Relaxed surfaces of Ti6Pb2O (P-3m1)

Miller indices refer to the conventional cell with roughly a = 6.0 Å, c = 4.8 Å. A slab's termination, or an adsorbate's site, needn't be the most stable one. Unless it was free, the lattice is the bulk crystal's, which may come from another functional.

A (0001) slab (4 O, 8 Pb and 24 Ti atoms), relaxed in RPBE:
36
Lattice="6.0735 0 0 -0.0019 10.5207 0 0 0 24.4354" pbc="T T F"
O 0 -0.001 7.735
Pb -0.001 3.574 8.251
Pb 3.035 8.699 8.304
Ti 1.479 0.845 8.655
Ti 4.594 0.845 8.655
Ti 3.036 3.565 8.723
Ti 1.533 6.137 8.737
Ti 4.537 6.137 8.737
Ti -0.002 8.81 8.687
Ti 0 1.719 10.882
Ti 1.561 4.406 10.938
Ti 4.511 4.406 10.938
Ti 3.035 6.924 10.946
Ti 1.461 9.676 10.899
Ti 4.608 9.676 10.899
Pb 3.036 1.753 11.062
Pb -0.002 7.016 11.111
O 0 0.03 12.184
O 3.035 5.23 12.251
Pb 3.035 8.764 13.324
Pb -0.001 3.507 13.374
Ti 1.475 0.854 13.498
Ti 4.598 0.854 13.498
Ti 1.572 6.105 13.537
Ti 4.499 6.105 13.537
Ti -0.002 8.857 13.489
Ti 3.036 3.541 13.554
Ti 0 1.695 15.712
Ti 3.035 6.971 15.749
Ti 1.5 9.643 15.698
Ti 4.57 9.644 15.698
Ti 1.556 4.415 15.78
Ti 4.515 4.415 15.78
Pb -0.001 7.081 16.131
Pb 3.036 1.686 16.185
O 3.035 5.261 16.7

A (0001) slab with H added as an adsorbate (1 H, 4 O, 8 Pb and 24 Ti atoms), relaxed in RPBE with the first 19 atoms held:
37
Lattice="6.0735 0 0 -0.0019 10.5207 0 0 0 24.4354" pbc="T T F"
O 0 -0.001 6.485
Pb -0.001 3.574 7.001
Pb 3.035 8.699 7.054
Ti 1.479 0.845 7.405
Ti 4.594 0.845 7.405
Ti -0.002 8.81 7.437
Ti 3.036 3.565 7.473
Ti 1.533 6.137 7.487
Ti 4.537 6.137 7.487
Ti 0 1.719 9.632
Ti 1.461 9.676 9.649
Ti 4.608 9.676 9.649
Ti 1.561 4.406 9.688
Ti 4.511 4.406 9.688
Ti 3.035 6.924 9.696
Pb 3.036 1.753 9.812
Pb -0.002 7.016 9.861
O 0 0.03 10.934
O 3.035 5.23 11.001
Pb -0.001 3.509 12.134
Pb 3.035 8.761 12.091
Ti 1.476 0.854 12.243
Ti 4.597 0.854 12.243
Ti -0.002 8.851 12.228
Ti 3.036 3.543 12.302
Ti 1.572 6.106 12.28
Ti 4.498 6.106 12.28
Ti 1.482 9.644 14.441
Ti 4.587 9.644 14.441
Ti -0.001 1.677 14.459
Ti 1.555 4.416 14.531
Ti 4.516 4.416 14.531
Ti 3.035 6.972 14.503
Pb 3.036 1.69 14.908
Pb -0.001 7.067 14.866
O 3.036 5.255 15.454
H -0.002 10.49 15.49

A (0001) slab with H added as an adsorbate (1 H, 4 O, 8 Pb and 24 Ti atoms), relaxed in RPBE with the first 19 atoms held:
37
Lattice="6.0735 0 0 -0.0019 10.5207 0 0 0 24.4354" pbc="T T F"
O 0 -0.001 6.485
Pb -0.001 3.574 7.001
Pb 3.035 8.699 7.054
Ti 1.479 0.845 7.405
Ti 4.594 0.845 7.405
Ti -0.002 8.81 7.437
Ti 3.036 3.565 7.473
Ti 1.533 6.137 7.487
Ti 4.537 6.137 7.487
Ti 0 1.719 9.632
Ti 1.461 9.676 9.649
Ti 4.608 9.676 9.649
Ti 1.561 4.406 9.688
Ti 4.511 4.406 9.688
Ti 3.035 6.924 9.696
Pb 3.036 1.753 9.812
Pb -0.002 7.016 9.861
O 0 0.03 10.934
O 3.035 5.23 11.001
Pb -0.001 3.508 12.095
Pb 3.035 8.762 12.072
Ti 1.478 0.848 12.236
Ti 4.594 0.848 12.236
Ti -0.002 8.86 12.239
Ti 3.036 3.537 12.321
Ti 1.574 6.1 12.295
Ti 4.497 6.1 12.295
Ti 0 1.67 14.429
Ti 3.035 6.976 14.485
Ti 1.487 9.629 14.453
Ti 4.583 9.629 14.453
Ti 1.56 4.42 14.562
Ti 4.512 4.42 14.562
Pb 3.036 1.668 14.914
Pb -0.001 7.079 14.888
H -0.001 3.471 15.276
O 3.035 5.26 15.462

A (0001) slab with Cl added as an adsorbate (1 Cl, 4 O, 8 Pb and 24 Ti atoms), relaxed in RPBE with the first 19 atoms held:
37
Lattice="6.0735 0 0 -0.0019 10.5207 0 0 0 24.4354" pbc="T T F"
O 0 -0.001 6.485
Pb -0.001 3.574 7.001
Pb 3.035 8.699 7.054
Ti 1.479 0.845 7.405
Ti 4.594 0.845 7.405
Ti -0.002 8.81 7.437
Ti 3.036 3.565 7.473
Ti 1.533 6.137 7.487
Ti 4.537 6.137 7.487
Ti 0 1.719 9.632
Ti 1.461 9.676 9.649
Ti 4.608 9.676 9.649
Ti 1.561 4.406 9.688
Ti 4.511 4.406 9.688
Ti 3.035 6.924 9.696
Pb 3.036 1.753 9.812
Pb -0.002 7.016 9.861
O 0 0.03 10.934
O 3.035 5.23 11.001
Pb -0.001 3.51 12.117
Pb 3.035 8.76 12.072
Ti 4.605 0.85 12.259
Ti 1.468 0.85 12.26
Ti 3.036 3.548 12.284
Ti 1.574 6.106 12.263
Ti 4.497 6.106 12.263
Ti 6.071 8.857 12.251
Ti 6.072 1.766 14.483
Ti 1.556 4.412 14.521
Ti 4.517 4.412 14.519
Ti 3.036 6.974 14.489
Ti 1.564 9.609 14.469
Ti 4.505 9.609 14.469
Pb 3.036 1.722 14.841
Pb -0.001 7.035 14.819
O 3.035 5.254 15.442
Cl 6.07 10.503 16.292

A (0001) slab with Cl added as an adsorbate (1 Cl, 4 O, 8 Pb and 24 Ti atoms), relaxed in RPBE with the first 19 atoms held:
37
Lattice="6.0735 0 0 -0.0019 10.5207 0 0 0 24.4354" pbc="T T F"
O 0 -0.001 6.485
Pb -0.001 3.574 7.001
Pb 3.035 8.699 7.054
Ti 1.479 0.845 7.405
Ti 4.594 0.845 7.405
Ti -0.002 8.81 7.437
Ti 3.036 3.565 7.473
Ti 1.533 6.137 7.487
Ti 4.537 6.137 7.487
Ti 0 1.719 9.632
Ti 1.461 9.676 9.649
Ti 4.608 9.676 9.649
Ti 1.561 4.406 9.688
Ti 4.511 4.406 9.688
Ti 3.035 6.924 9.696
Pb 3.036 1.753 9.812
Pb -0.002 7.016 9.861
O 0 0.03 10.934
O 3.035 5.23 11.001
Pb -0.001 3.511 12.111
Pb 3.035 8.766 12.13
Ti 1.468 0.857 12.234
Ti 4.604 0.857 12.233
Ti -0.002 8.847 12.213
Ti 3.036 3.548 12.28
Ti 1.573 6.105 12.285
Ti 4.498 6.105 12.285
Ti 0 1.705 14.457
Ti 1.546 4.401 14.512
Ti 4.527 4.401 14.512
Ti 1.425 9.687 14.501
Ti 4.645 9.687 14.501
Ti 3.036 6.911 14.615
Pb -0.001 7.046 14.8
Pb 3.036 1.73 14.861
O 3.036 5.202 15.477
Cl 3.035 8.826 16.26

A (0001) slab (4 O, 8 Pb and 24 Ti atoms), relaxed in r2SCAN:
36
Lattice="5.9857 0 0 -0.0356 10.388 0 0 0 24.3162" pbc="T T F"
O 0.004 0.003 7.689
Pb 0.003 3.535 8.308
Pb 2.969 8.606 8.334
Ti 1.441 0.828 8.63
Ti 4.53 0.847 8.592
Ti 5.953 8.688 8.62
Ti 3.002 3.546 8.688
Ti 1.452 6.098 8.682
Ti 4.45 6.067 8.711
Ti 0.019 1.7 10.841
Ti 4.531 9.581 10.824
Ti 1.566 4.372 10.893
Ti 4.46 4.363 10.938
Ti 2.99 6.863 10.919
Ti 1.439 9.57 10.85
Pb 3 1.74 11.02
Pb -0.017 6.946 11.056
O 0.027 0.024 12.108
O 3.003 5.201 12.21
Pb 0.03 3.486 13.297
Pb 3.012 8.668 13.261
Ti 1.465 0.854 13.424
Ti 4.555 0.863 13.379
Ti 0.004 8.751 13.398
Ti 3.011 3.526 13.476
Ti 1.555 6.044 13.467
Ti 4.449 6.033 13.492
Ti 0.026 1.679 15.628
Ti 1.542 9.515 15.635
Ti 4.53 9.547 15.606
Ti 1.589 4.398 15.687
Ti 4.485 4.378 15.725
Ti 3.027 6.926 15.697
Pb 3.026 1.691 16.009
Pb 0.025 7.007 15.983
O 3.026 5.223 16.628

A (0001) slab with F added as an adsorbate (1 F, 8 O, 16 Pb and 48 Ti atoms, net moment 1.5 μB), relaxed in r2SCAN with the first 38 atoms held:
73
Lattice="5.95 10.388 0 -11.9714 0 0 0 0 24.3162" pbc="T T F"
O -11.968 0.003 6.439
O -5.982 0.003 6.439
Pb -5.983 3.535 7.058
Pb 0.003 3.535 7.058
Pb -3.017 8.606 7.084
Pb 2.969 8.606 7.084
Ti -7.442 0.847 7.342
Ti -1.456 0.847 7.342
Ti -10.531 0.828 7.38
Ti -4.545 0.828 7.38
Ti -8.969 3.546 7.438
Ti -2.983 3.546 7.438
Ti -4.533 6.098 7.432
Ti 1.452 6.098 7.432
Ti -6.019 8.688 7.37
Ti -0.033 8.688 7.37
Ti -7.522 6.067 7.461
Ti -1.536 6.067 7.461
Ti -5.966 1.7 9.591
Ti 0.019 1.7 9.591
Ti -4.42 4.372 9.643
Ti 1.566 4.372 9.643
Ti -4.547 9.57 9.6
Ti -1.455 9.581 9.574
Ti 1.439 9.57 9.6
Ti 4.531 9.581 9.574
Ti -7.511 4.363 9.688
Ti -1.525 4.363 9.688
Ti -2.995 6.863 9.669
Ti 2.99 6.863 9.669
Pb -8.971 1.74 9.77
Pb -2.985 1.74 9.77
Pb -6.003 6.946 9.806
Pb -0.017 6.946 9.806
O -11.944 0.024 10.858
O -5.958 0.024 10.858
O -8.969 5.201 10.96
O -2.983 5.201 10.96
Pb -5.961 3.488 12.049
Pb 0.025 3.479 12.027
Pb -2.98 8.669 12.009
Pb 3.005 8.671 12.007
Ti -7.412 0.869 12.116
Ti -1.433 0.873 12.125
Ti 0.003 8.743 12.135
Ti -10.496 0.864 12.164
Ti -4.527 0.861 12.176
Ti -8.971 3.531 12.246
Ti -2.972 3.529 12.245
Ti -7.526 6.044 12.234
Ti -4.432 6.042 12.212
Ti 1.553 6.025 12.24
Ti -5.987 8.774 12.169
Ti -1.537 6.027 12.257
Ti -1.453 9.54 14.348
Ti 0.037 1.557 14.363
Ti -5.95 1.707 14.386
Ti -4.433 4.38 14.423
Ti -2.975 6.942 14.444
Ti 3.037 6.935 14.448
Ti -4.429 9.502 14.398
Ti 1.534 9.517 14.379
Ti 4.504 9.517 14.377
Ti -7.455 4.367 14.465
Ti -1.545 4.407 14.521
Ti 1.621 4.403 14.489
Pb -8.899 1.664 14.723
Pb -2.984 1.67 14.736
Pb -5.962 7.003 14.724
Pb 0.021 7.026 14.722
F 0.043 3.412 15.405
O -8.915 5.227 15.384
O -2.991 5.234 15.384

A (0001) slab with F added as an adsorbate (1 F, 8 O, 16 Pb and 48 Ti atoms, net moment 3 μB), relaxed in r2SCAN with the first 38 atoms held:
73
Lattice="5.95 10.388 0 -11.9714 0 0 0 0 24.3162" pbc="T T F"
O -11.968 0.003 6.439
O -5.982 0.003 6.439
Pb -5.983 3.535 7.058
Pb 0.003 3.535 7.058
Pb -3.017 8.606 7.084
Pb 2.969 8.606 7.084
Ti -7.442 0.847 7.342
Ti -1.456 0.847 7.342
Ti -10.531 0.828 7.38
Ti -4.545 0.828 7.38
Ti -8.969 3.546 7.438
Ti -2.983 3.546 7.438
Ti -4.533 6.098 7.432
Ti 1.452 6.098 7.432
Ti -6.019 8.688 7.37
Ti -0.033 8.688 7.37
Ti -7.522 6.067 7.461
Ti -1.536 6.067 7.461
Ti -5.966 1.7 9.591
Ti 0.019 1.7 9.591
Ti -4.42 4.372 9.643
Ti 1.566 4.372 9.643
Ti -4.547 9.57 9.6
Ti -1.455 9.581 9.574
Ti 1.439 9.57 9.6
Ti 4.531 9.581 9.574
Ti -7.511 4.363 9.688
Ti -1.525 4.363 9.688
Ti -2.995 6.863 9.669
Ti 2.99 6.863 9.669
Pb -8.971 1.74 9.77
Pb -2.985 1.74 9.77
Pb -6.003 6.946 9.806
Pb -0.017 6.946 9.806
O -11.944 0.024 10.858
O -5.958 0.024 10.858
O -8.969 5.201 10.96
O -2.983 5.201 10.96
Pb -5.959 3.486 12.047
Pb -2.984 8.677 12.011
Pb 3.003 8.665 12.006
Ti -7.409 0.86 12.139
Pb 0.024 3.482 12.055
Ti -0.002 8.757 12.148
Ti -10.509 0.849 12.19
Ti -4.507 0.85 12.163
Ti -1.424 0.849 12.164
Ti -8.972 3.531 12.229
Ti -2.965 3.527 12.218
Ti -7.531 6.037 12.232
Ti -4.429 6.044 12.201
Ti -1.542 6.05 12.237
Ti 1.545 6.042 12.213
Ti -5.993 8.746 12.156
Ti 4.521 9.558 14.337
Ti -5.961 1.687 14.373
Ti 0.022 1.749 14.418
Ti -4.39 4.399 14.438
Ti 1.549 4.377 14.441
Ti -2.965 6.932 14.433
Ti 3.002 6.926 14.44
Ti -4.456 9.519 14.403
Ti -1.482 9.545 14.364
Ti 1.523 9.53 14.373
Ti -7.506 4.377 14.478
Ti -1.486 4.402 14.461
Pb -8.923 1.707 14.726
Pb -2.985 1.724 14.73
Pb -5.971 6.966 14.687
Pb 0.015 7.016 14.726
O -8.965 5.228 15.369
O -2.959 5.231 15.372
F -5.981 10.379 15.565

A (0001) slab with N added as an adsorbate (1 N, 4 O, 8 Pb and 24 Ti atoms), relaxed in RPBE with the first 19 atoms held:
37
Lattice="6.0735 0 0 -0.0019 10.5207 0 0 0 24.4354" pbc="T T F"
O 0 -0.001 6.485
Pb -0.001 3.574 7.001
Pb 3.035 8.699 7.054
Ti 1.479 0.845 7.405
Ti 4.594 0.845 7.405
Ti -0.002 8.81 7.437
Ti 3.036 3.565 7.473
Ti 1.533 6.137 7.487
Ti 4.537 6.137 7.487
Ti 0 1.719 9.632
Ti 1.461 9.676 9.649
Ti 4.608 9.676 9.649
Ti 1.561 4.406 9.688
Ti 4.511 4.406 9.688
Ti 3.035 6.924 9.696
Pb 3.036 1.753 9.812
Pb -0.002 7.016 9.861
O 0 0.03 10.934
O 3.035 5.23 11.001
Pb -0.001 3.499 12.147
Pb 3.035 8.777 12.142
Ti 1.468 0.859 12.227
Ti 4.605 0.859 12.227
Ti -0.002 8.846 12.23
Ti 3.036 3.554 12.269
Ti 1.575 6.098 12.269
Ti 4.496 6.098 12.269
Ti 1.556 4.414 14.535
Ti 4.516 4.415 14.535
Ti 3.035 6.961 14.535
Ti 0 1.703 14.559
Ti 1.461 9.672 14.564
Ti 4.609 9.672 14.564
Pb 3.037 1.739 14.776
Pb -0.001 7.03 14.797
N 0 0.008 15.419
O 3.035 5.258 15.457

A (0001) slab with N added as an adsorbate (1 N, 4 O, 8 Pb and 24 Ti atoms), relaxed in RPBE with the first 19 atoms held:
37
Lattice="6.0735 0 0 -0.0019 10.5207 0 0 0 24.4354" pbc="T T F"
O 0 -0.001 6.485
Pb -0.001 3.574 7.001
Pb 3.035 8.699 7.054
Ti 1.479 0.845 7.405
Ti 4.594 0.845 7.405
Ti -0.002 8.81 7.437
Ti 3.036 3.565 7.473
Ti 1.533 6.137 7.487
Ti 4.537 6.137 7.487
Ti 0 1.719 9.632
Ti 1.461 9.676 9.649
Ti 4.608 9.676 9.649
Ti 1.561 4.406 9.688
Ti 4.511 4.406 9.688
Ti 3.035 6.924 9.696
Pb 3.036 1.753 9.812
Pb -0.002 7.016 9.861
O 0 0.03 10.934
O 3.035 5.23 11.001
Pb -0.001 3.522 12.103
Pb 3.035 8.787 12.072
Ti 1.476 0.867 12.229
Ti 4.597 0.866 12.228
Ti -0.002 8.86 12.225
Ti 3.035 3.553 12.32
Ti 1.577 6.114 12.303
Ti 4.494 6.114 12.304
Ti 1.469 9.668 14.445
Ti 4.602 9.669 14.446
Ti 3.035 7.054 14.508
Ti -0.001 1.792 14.585
Ti 1.521 4.546 14.676
Ti 4.551 4.546 14.676
Pb 3.036 1.695 14.798
Pb 6.072 7.15 14.882
N -0.001 3.509 15.331
O 3.035 5.38 15.562

A (10-10) slab (2 O, 4 Pb and 12 Ti atoms), relaxed in r2SCAN:
18
Lattice="4.8082 0 0 -0.0342 5.9856 0 0 0 23.3623" pbc="T T F"
Pb 3.569 3.001 7.227
Ti 3.503 0.027 7.496
Ti 1.208 1.449 8.209
Ti 1.174 4.492 8.245
O 4.758 5.977 9.108
Ti 3.498 1.439 9.967
Ti 3.51 4.504 9.971
Pb 1.108 2.978 10.791
Ti 1.252 5.972 10.76
Ti 3.488 2.988 12.603
Pb 3.633 5.983 12.571
Ti 1.275 1.535 13.396
Ti 1.23 4.455 13.391
O 4.79 2.984 14.254
Ti 3.567 4.469 15.118
Ti 3.566 1.527 15.153
Ti 1.27 2.949 15.867
Pb 1.171 5.96 16.134

A (02-21) slab (5 O, 10 Pb and 30 Ti atoms), relaxed in r2SCAN:
45
Lattice="5.9857 0 0 -2.9558 10.9445 0 0 0 24.2602" pbc="T T F"
Pb 2.986 9.575 7.152
O 2.999 2.476 7.462
Pb 0.012 6.485 7.512
Ti -0.021 9.415 7.51
Ti 1.555 3.962 7.583
Ti 4.453 3.957 7.578
Ti 3.004 6.686 7.76
Ti 1.596 1.003 7.85
Ti 4.422 1.024 7.888
Ti 1.534 8.235 9.631
Ti -1.52 8.254 9.646
Pb 0.02 2.675 9.694
Ti 3.013 2.747 9.686
O 3.011 6.731 9.834
Ti 1.576 5.2 9.89
Ti 4.461 5.212 9.886
Ti 3.025 10.622 10.049
Pb 0.029 10.744 10.123
Pb 0.017 6.888 11.888
Ti 3.007 7.013 11.893
Ti 1.449 1.535 12.021
Ti 4.543 1.528 11.997
O 0 0.002 12.128
Ti 1.585 9.41 12.241
Ti -1.513 9.419 12.265
Ti 0.02 3.934 12.366
Pb 3.01 4.059 12.372
Pb 3.003 0.201 14.137
Ti 0.007 0.322 14.209
O 0.018 4.214 14.424
Ti -1.433 5.733 14.372
Ti 1.452 5.746 14.369
Ti 1.497 2.711 14.63
Ti 4.551 2.689 14.611
Ti 0.018 8.198 14.576
Pb 3.011 8.271 14.567
Ti -1.392 9.922 16.373
Ti 1.434 9.941 16.41
Ti 0.026 4.26 16.498
Ti 3.048 1.53 16.749
Pb 3.018 4.46 16.747
Ti -1.423 6.988 16.681
Ti 1.477 6.983 16.677
O 0.029 8.468 16.799
Pb 0.042 1.371 17.107

A (0001) slab (3 O, 6 Pb and 18 Ti atoms, net moment 2.3 μB), relaxed in r2SCAN with the first 9 atoms held:
27
Lattice="5.9857 0 0 -2.975 5.194 0 0 0 27.9829" pbc="T T F"
O 5.958 0.016 12.158
Pb -0.017 3.48 13.3
Ti 1.428 0.852 13.424
Ti 2.981 3.531 13.424
Ti 4.52 0.849 13.456
Ti -0.053 1.71 15.7
Ti -1.592 4.392 15.668
Ti 1.5 4.39 15.7
Pb 2.946 1.762 15.825
O 5.97 0.009 7.727
Pb 0 3.47 8.417
Ti 1.452 0.849 8.632
Ti 2.995 3.512 8.632
Ti 4.516 0.852 8.656
Ti -0.031 1.688 10.891
Ti -1.567 4.378 10.866
Ti 1.53 4.382 10.891
Pb 2.967 1.75 11.012
O 5.928 0.033 16.962
Pb -0.064 3.507 18.076
Ti 1.395 0.879 18.238
Ti 2.941 3.546 18.238
Ti 4.496 0.863 18.287
Ti -1.577 4.384 20.422
Ti -0.081 1.822 20.482
Ti 1.389 4.358 20.482
Pb 2.915 1.78 20.876

A (20-21) slab (5 O, 10 Pb and 30 Ti atoms, net moment 1.9 μB), relaxed in r2SCAN with the first 17 atoms held:
45
Lattice="6.0035 0 0 -3.0017 10.9522 0 0 0 25.2292" pbc="T T F"
Pb 3.002 2.407 10.594
Ti -1.453 7.764 10.554
Ti 1.453 7.764 10.554
Pb 3.002 10.303 10.926
Ti 1.453 4.946 10.967
Ti 4.55 4.946 10.967
Ti 0 10.409 11.059
O 0 8.474 11.897
Ti 0 6.538 12.735
Ti 1.548 1.049 12.827
Ti 4.455 1.049 12.827
Pb 3.002 6.644 12.868
Pb 0 3.587 13.199
Ti -1.453 9.183 13.24
Ti 1.453 9.183 13.24
Ti 3.002 3.693 13.332
O 3.002 1.758 14.17
O 3.002 10.838 7.727
Pb 0 9.136 8.25
Ti 3.002 8.936 8.329
Ti 1.465 3.501 8.368
Ti 4.538 3.501 8.368
Pb 3.002 6.031 8.445
Ti 1.461 0.73 8.614
Ti 4.542 0.73 8.614
Ti 0 6.232 8.807
O 0 4.302 9.609
Ti 0 2.317 10.49
Ti 0 10.787 15.038
Ti 1.516 5.304 15.11
Ti 4.488 5.304 15.11
Pb 3.002 10.887 15.081
Ti 1.537 2.476 15.542
Ti 4.467 2.476 15.542
Pb 0 7.848 15.48
Ti 3.002 7.924 15.528
O 3.002 5.976 16.419
Ti 3.002 4.051 17.263
Ti -1.612 9.579 17.3
Ti 1.612 9.579 17.3
Pb 0 4.224 17.618
Ti 0 1.293 17.664
Ti -1.6 6.776 17.719
Ti 1.6 6.776 17.719
Pb 3.002 1.074 17.894

A (0001) slab (6 O, 12 Pb and 36 Ti atoms), relaxed in r2SCAN:
54
Lattice="5.9857 0 0 -0.0356 10.388 0 0 0 29.1244" pbc="T T F"
O 5.942 10.377 7.699
Pb 5.962 3.52 8.282
Pb 2.96 8.608 8.369
Ti 1.429 0.852 8.645
Ti 4.515 0.852 8.595
Ti 2.981 3.473 8.626
Ti 5.941 8.696 8.631
Ti 4.401 6.033 8.726
Ti 1.429 6.092 8.663
Ti 1.567 4.359 10.822
Ti 0.014 1.708 10.852
Ti 4.45 4.345 10.913
Ti 2.972 6.854 10.934
Ti 1.434 9.561 10.879
Ti 4.533 9.572 10.855
Pb 2.999 1.719 10.998
Pb 5.953 6.931 11.047
O 0.022 0.032 12.126
O 2.987 5.168 12.172
Pb 0.008 3.472 13.303
Pb 2.986 8.671 13.297
Ti 1.465 0.831 13.439
Ti 4.544 0.844 13.396
Ti 2.988 3.495 13.415
Ti 1.537 6.028 13.425
Ti -0.018 8.725 13.402
Ti 4.403 6.036 13.47
Ti 0.069 1.747 15.709
Ti 1.592 4.41 15.686
Ti 4.499 4.398 15.728
Ti 3.039 6.905 15.723
Ti 1.485 9.601 15.7
Ti 4.604 9.594 15.655
Pb 3.049 1.77 15.822
Pb 0.036 6.958 15.828
O 0.07 0.074 16.952
O 3.035 5.21 16.998
Pb 0.059 3.522 18.127
Pb 3.054 8.698 18.078
Ti 4.593 0.897 18.212
Ti 1.588 6.069 18.246
Ti 0.05 8.776 18.191
Ti 1.49 0.883 18.303
Ti 3.043 3.534 18.273
Ti 4.474 6.058 18.27
Ti 4.607 9.597 20.398
Ti 0.076 1.769 20.499
Ti 1.628 4.39 20.479
Ti 4.528 4.39 20.53
Ti 3.067 6.934 20.494
Ti 1.593 9.537 20.461
Pb 3.081 1.721 20.842
Pb 0.062 7.022 20.755
O 3.065 5.253 21.426

A (03-32) slab (8 O, 16 Pb and 48 Ti atoms, net moment 1.1 μB), relaxed in r2SCAN with the first 26 atoms held:
72
Lattice="5.9857 0 0 0.0467 17.8035 0 0 0 25.8572" pbc="T T F"
Ti 0.053 7.768 10.859
Pb 3.04 7.899 10.89
Ti 3.032 10.896 10.855
Ti 1.619 13.219 11.473
Ti 4.513 13.243 11.494
O 3.057 14.759 11.558
Ti 1.602 16.275 11.623
Ti 4.495 16.299 11.644
Pb 3.028 3.815 12.226
Ti 3.036 0.819 12.262
Pb 0.038 0.95 12.293
Ti 0.03 3.946 12.257
Ti 1.51 6.294 12.896
Ti 4.603 6.269 12.875
O 0.055 7.81 12.961
Ti 1.493 9.35 13.046
Ti 4.585 9.325 13.025
Pb 0.072 14.67 13.629
Ti 0.08 11.673 13.664
Pb 3.068 11.804 13.695
Ti 3.059 14.801 13.66
Ti 1.647 17.124 14.278
Ti 4.54 17.148 14.299
O 3.038 0.86 14.364
Ti 1.583 2.376 14.428
Ti 4.476 2.401 14.449
O 0.022 0.417 7.464
Ti 1.496 1.632 7.567
Ti 4.549 1.614 7.561
Pb 3.035 4.053 7.909
Pb 5.952 7.072 7.874
Ti 0.041 4.072 8.121
Ti 2.933 6.911 8.18
O 3.012 10.925 8.629
Ti 1.615 9.391 8.817
Ti 4.459 9.433 8.855
Ti 1.585 12.359 8.914
Ti 4.462 12.372 8.927
Pb 0.053 14.83 9.335
Pb 3.045 17.708 9.391
Ti 0.051 17.776 9.404
Ti 3.03 14.758 9.496
Ti 1.493 2.412 10.042
Ti 4.555 2.387 10.056
O 0.016 3.927 10.172
Ti 4.516 5.449 10.179
Ti 1.458 5.482 10.202
Pb 0.045 10.781 10.87
Pb 0.072 4.841 15.047
Pb 3.067 7.729 14.978
Ti 3.076 4.759 15.059
Ti 0.068 7.845 15.063
Ti 4.658 10.127 15.705
Ti 1.609 10.18 15.738
O 0.096 11.674 15.734
Ti 4.593 13.184 15.843
Ti 1.513 13.242 15.885
Ti 3.072 0.873 16.433
Ti 0.144 15.742 16.403
Pb 0.069 0.81 16.632
Pb 3.134 15.722 16.582
Ti 1.645 3.271 16.977
Ti 4.519 3.287 16.997
Ti 1.649 6.21 17.05
Ti 4.485 6.256 17.083
O 3.096 4.719 17.286
Ti 3.151 8.741 17.718
Ti 0.121 11.511 17.778
Pb 0.146 8.551 18.041
Pb 3.115 11.621 18.031
Ti 1.571 14.01 18.323
Ti 4.884 14.002 18.274

A (11-21) slab (5 O, 10 Pb and 30 Ti atoms), relaxed in r2SCAN:
45
Lattice="7.6991 0 0 0.6835 7.6612 0 0 0 26.1899" pbc="T T F"
Pb 2.211 6.829 7.315
Ti 3.115 1.624 7.578
Ti 5.682 3.024 7.616
Ti 7.265 5.636 7.774
O 5.316 4.994 7.983
Pb 0.75 3.059 8.492
Ti 3.418 4.325 8.568
Ti 4.871 6.909 8.644
Ti 6.904 0.503 8.671
Ti 1.056 5.727 9.894
Ti 1.931 0.703 10.017
Pb 4.618 1.874 10.028
Ti 6.098 4.432 9.956
O 0.014 0.031 10.538
Ti 6.474 6.967 11.049
Ti 7.328 1.97 11.229
Ti 2.229 3.2 11.166
Pb 3.75 5.785 11.161
Ti 3.374 0.777 12.457
Pb 7.672 4.66 12.498
Ti 1.456 7.258 12.454
Ti 4.965 3.393 12.605
O 3.024 2.748 13.095
Ti 1.082 2.103 13.585
Pb 6.075 0.836 13.692
Ti 2.674 4.719 13.733
Ti 5.276 5.899 13.736
Ti 3.818 2.296 15.024
Ti 6.419 3.526 14.962
Pb 2.982 7.372 15.029
Ti 7.956 6.191 15.141
O 6.034 5.465 15.652
Ti 7.649 1.064 16.234
Pb 1.43 3.622 16.162
Ti 4.118 4.794 16.173
Ti 5.676 7.43 16.296
Ti 6.843 4.992 17.519
Ti 1.86 6.248 17.545
Ti 2.631 1.171 17.622
Pb 5.298 2.437 17.697
O 0.733 0.501 18.207
Ti 7.166 7.521 18.416
Ti 0.367 2.471 18.573
Ti 2.934 3.872 18.612
Pb 4.52 6.328 18.875

A (03-32) slab (8 O, 16 Pb and 48 Ti atoms), relaxed in r2SCAN:
72
Lattice="5.9857 0 0 0.0467 17.8035 0 0 0 25.9879" pbc="T T F"
Pb 6.008 16.988 7.282
Ti 3.011 16.911 7.553
O 2.984 2.987 8.029
Ti 1.601 1.455 8.274
Ti 4.398 1.486 8.313
Ti 1.583 4.445 8.345
Ti 4.486 4.407 8.304
Pb 5.99 6.939 8.528
Pb 2.982 10.077 8.534
Ti 2.979 7.091 8.798
Ti 5.97 9.844 8.846
O 0.043 13.905 9.321
Ti 1.475 15.41 9.404
Ti 4.566 15.388 9.389
Ti 1.474 12.415 9.541
Ti 4.58 12.41 9.497
Pb 0.019 2.884 10.285
Ti 3.007 2.991 10.259
Ti 6.03 17.588 10.327
Pb 3.039 17.766 10.372
Ti 4.464 5.407 10.745
Ti 1.552 5.407 10.778
Ti 1.524 8.467 10.824
O 3.002 6.933 10.871
Ti 4.435 8.491 10.859
Ti 3.015 10.825 11.488
Pb 3.032 13.91 11.48
Ti 6.021 14.038 11.49
Pb 5.999 10.931 11.556
Ti 4.547 1.487 12.429
Ti 1.498 16.22 12.415
Ti 4.592 16.215 12.401
O 0.054 17.771 12.413
Ti 1.47 1.488 12.462
Pb 5.982 6.882 12.915
Ti 2.984 6.971 12.946
Ti 0.045 3.884 13.042
Pb 3.033 3.973 13.072
Ti 1.559 9.367 13.526
Ti 4.468 9.368 13.558
O 3.022 10.888 13.576
Ti 1.579 12.438 13.572
Ti 4.47 12.443 13.586
Pb 3.063 17.727 14.432
Ti 0.015 0.03 14.5
Ti 3.041 14.621 14.498
Pb 0.044 14.748 14.507
Ti 4.58 2.364 15.129
O 0.027 3.922 15.116
Ti 1.505 2.388 15.164
Ti 1.477 5.448 15.21
Ti 4.55 5.448 15.242
Pb 0.038 10.892 15.616
Ti 0.022 7.864 15.728
Pb 3.011 7.971 15.702
Ti 3.032 11.07 15.66
Ti 1.602 16.243 16.446
Ti 4.482 16.249 16.49
Ti 1.602 13.248 16.584
Ti 4.496 13.271 16.598
O 3.034 14.754 16.667
Ti 3.046 1.011 17.141
Ti 0.051 3.764 17.19
Pb 0.049 0.778 17.454
Pb 3.026 3.916 17.46
Ti 1.448 6.41 17.643
Ti 4.53 6.447 17.683
Ti 1.429 9.4 17.713
Ti 4.618 9.369 17.674
O 0.046 7.868 17.958
Ti 0.066 11.748 18.434
Pb 3.055 11.67 18.706
